Computed properties of Hg3Be2Se4Te (Imm2)

Hg3Be2Se4Te was built from Cd3Zn2Se4Te (Imm2; itself a constructed crystal) by replacing Zn by Be, then replacing Cd by Hg.

Method
Our DFT code relaxed the cell in HSE06, with our DFT code's soft PAW datasets, plane waves to 420 eV, Gaussian smearing of 0.1 eV. That geometry also served for the hybrid HISS+SOC (our DFT code). A copy was also relaxed with r2SCAN (our DFT code) and the machine-learned potential PET-OMAD-S.

Computing times, on virtual CPUs of a shared AMD EPYC server
Method | k-points | One run
HSE06 (our DFT code) | 7×7×7 | 98 s on 16 CPUs
r2SCAN (our DFT code) | 7×7×7 | 2.5 min on 2 CPUs
MVS (VASP) | 7×7×7 | not given
HISS+SOC (our DFT code) | 4×4×4 | 3.7 min on 12 CPUs
PET-OMAD-S | n/a | under 1 s on 1 CPU
One run is the wall time to compute the 10-atom cell from scratch, at fixed geometry with those k-points, plus any analysis of its bands, orbitals and charges, which differs between methods.

HISS is a doubly range-separated hybrid on PBE, with exact exchange only at middle range.

Structure
The crystal is orthorhombic (Imm2). Its primitive cell in POSCAR format:
Hg3Be2Se4Te
1.0
-4.0843 0 0
0 0 -5.7164
2.0422 -10.5607 -2.8582
Be Se Hg Te
2 4 3 1
Direct
0.7919 0.2183 0.5839
0.2081 0.8022 0.4161
0.8833 0.9372 0.7665
0.1167 0.7037 0.2335
0.7172 0.0086 0.4344
0.2828 0.4431 0.5656
0 0.0079 0
0.6223 0.401 0.2446
0.3777 0.6457 0.7554
0.5 0.3327 0

Be has 4 Se at 2.21 to 2.39 Å.

Properties
Property | HSE06 | r2SCAN | HISS+SOC | PET-OMAD-S
Band gap (eV) | 0.60 | 0.18 | 0.86 | n/a
Formation energy (eV/atom) | −0.450 | −0.419 | n/a | −0.347
Volume per atom (Å³) | 24.66 | 24.73 | n/a | 24.00
Bulk modulus (GPa) | n/a | n/a | n/a | 50

MVS in the program VASP disagrees on the band gap, giving 1.16 eV.

Stability
At 0 K, PET-OMAD-S finds no imaginary vibration in a supercell of 80 atoms.